Relaxed point defects in Li2SnHgTe4 (I-4)

Each is one defect in a periodic cell, named by the atoms that it adds and removes. Nearby atoms may have rearranged, and its site needn't be the most stable one. Unless it was free, the lattice is the bulk crystal's, which may come from another functional.

One interstitial H atom (HHg6Li12Sn6Te24, charge +1), relaxed in r2SCAN:
49
Lattice="3.2453 -9.7359 -6.3434 3.2453 9.7359 -6.3434 9.7359 -3.2453 6.3434" pbc="T T T"
Li 6.465 -3.322 -9.575
Hg 9.719 -0.043 -9.534
Li 6.475 3.191 -9.535
Te 8.094 -1.788 -7.98
Te 4.928 1.566 -7.968
Te 4.928 -4.856 -7.908
Sn 6.441 -0.182 -6.471
Sn 6.475 -6.513 -6.32
Li 9.756 -3.249 -6.269
Sn 12.974 -0.04 -6.289
H 9.347 1.359 -5.994
Te 4.815 4.886 -4.872
Te 4.831 -8.1 -4.768
Te 8.16 -4.967 -4.756
Te 14.64 -4.942 -4.766
Te 4.847 -1.618 -4.751
Te 8.088 1.47 -4.838
Te 11.324 -1.591 -4.698
Hg 6.532 -3.292 -3.167
Hg 12.943 -3.347 -3.16
Li 3.276 0.026 -3.224
Li 9.681 -6.554 -3.133
Li 9.726 -0.046 -3.121
Hg 13.023 3.225 -3.138
Hg 6.235 3.743 -2.794
Te 11.285 -11.392 -1.565
Te 11.267 -4.958 -1.558
Te 4.777 -4.907 -1.622
Te 1.707 -1.564 -1.606
Te 8.153 -1.626 -1.558
Te 4.847 1.62 -1.599
Te 11.3 1.582 -1.589
Te 8.106 -8.147 -1.516
Te 8.288 4.991 -1.502
Li 6.559 -6.295 -0.08
Li 12.95 -0.108 -0.069
Li 12.965 -6.527 0.008
Sn 9.746 -3.264 0.017
Sn 3.266 -3.22 -0.031
Li 6.507 0.005 -0.013
Sn 9.75 3.187 0.048
Li 12.971 6.468 -0.026
Te 11.39 -8.193 1.599
Te 8.112 -4.825 1.62
Te 4.909 -1.67 1.56
Te 11.376 -1.671 1.584
Te 8.066 1.65 1.605
Li 6.527 -3.211 3.114
Hg 9.73 -0.011 3.21

One interstitial H atom (HHg6Li12Sn6Te24, charge -1), loosely relaxed in r2SCAN:
49
Lattice="3.2453 -9.7359 -6.3434 3.2453 9.7359 -6.3434 9.7359 -3.2453 6.3434" pbc="T T T"
Li 6.494 -3.321 -9.567
Li 6.47 3.16 -9.567
Te 8.065 -1.658 -7.966
Te 4.915 -4.826 -7.886
Te 4.917 1.591 -7.929
Li 9.746 -3.256 -6.388
Sn 6.496 -6.519 -6.35
Li 3.22 -3.261 -6.291
Sn 6.48 -0.054 -6.326
Sn 13.018 0.01 -6.285
Li 9.623 3.278 -6.288
Te 4.72 4.889 -4.911
Te 4.878 -8.11 -4.76
Te 8.149 -4.933 -4.796
Te 14.647 -4.914 -4.78
Te 11.336 -1.598 -4.766
Te 4.851 -1.619 -4.725
Te 8.076 1.55 -4.732
H 9.633 -9.828 -3.52
Hg 6.323 3.328 -3.277
Li 9.706 -6.535 -3.19
Hg 12.964 -3.306 -3.15
Li 3.155 -0.045 -3.213
Li 9.706 -0.03 -3.217
Hg 6.38 -3.468 -3.088
Hg 6.536 -9.612 -3.014
Te 8.146 -1.677 -1.68
Te 11.26 1.601 -1.652
Te 8.146 4.884 -1.652
Te 4.687 -5.028 -1.569
Te 11.268 -4.939 -1.562
Te 1.682 -1.634 -1.588
Te 4.761 1.581 -1.649
Te 11.441 -11.376 -1.431
Te 8.183 -7.97 -1.39
Li 6.626 0.134 -0.202
Li 12.922 -0.034 -0.101
Sn 9.686 -3.254 -0.008
Li 0.113 -0.075 0.01
Sn 9.758 3.282 -0.049
Sn 3.403 -3.119 0.176
Te 11.358 -1.665 1.53
Te 8.127 1.711 1.526
Te 8.003 -4.775 1.578
Te 11.374 -8.154 1.658
Te 5.399 -1.15 1.908
Hg 9.708 -6.393 3.186
Hg 9.745 0.014 3.18
Li 6.587 -3.173 3.3

One interstitial H atom (HHg6Li12Sn6Te24, atomic moments summing to 0.6 μB), loosely relaxed in r2SCAN:
49
Lattice="3.2453 -9.7359 -6.3434 3.2453 9.7359 -6.3434 9.7359 -3.2453 6.3434" pbc="T T T"
Li 6.46 3.207 -9.557
Li 6.507 -3.265 -9.535
Te 4.944 -4.807 -7.885
Te 8.069 -1.63 -7.938
Te 4.926 1.644 -7.908
Li 9.754 -3.228 -6.375
Sn 6.51 -6.482 -6.327
Li 3.233 -3.24 -6.315
Sn 6.49 -0.011 -6.327
Sn 13.002 0.015 -6.277
Li 9.69 3.274 -6.296
Li 3.302 9.671 -6.305
Te 4.864 -8.069 -4.759
Te 8.182 -4.905 -4.78
Te 11.327 -1.579 -4.75
Te 4.792 4.87 -4.776
Te 14.622 -4.924 -4.739
Te 4.845 -1.579 -4.745
Te 8.138 1.555 -4.744
Li 9.741 -6.47 -3.168
Hg 6.471 -3.312 -3.165
Li 3.203 -0.02 -3.183
Li 9.712 -0.03 -3.159
Hg 6.442 3.227 -3.188
Hg 12.913 3.277 -3.159
Hg 12.976 -3.248 -3.135
Hg 6.494 -9.554 -2.992
Li 9.818 6.516 -3.012
Te 4.811 -4.992 -1.633
Te 1.658 -1.614 -1.601
Te 8.134 -1.619 -1.574
Te 4.783 1.569 -1.576
Te 11.274 1.582 -1.577
Te 8.153 4.87 -1.584
Te 11.384 -11.366 -1.456
Te 8.221 -7.979 -1.456
Te 11.289 -4.888 -1.543
Li 6.574 0.101 -0.066
Sn 3.26 -3.292 -0.034
Sn 9.711 -3.239 0.031
Li 12.955 -0.019 -0.026
Sn 9.737 3.248 0.013
Te 11.376 -8.13 1.637
Te 8.025 -4.772 1.609
Te 11.378 -1.66 1.582
Te 8.106 1.68 1.623
Te 5.058 -1.487 1.817
H 6.29 -0.258 1.924
Hg 9.774 0.001 3.236
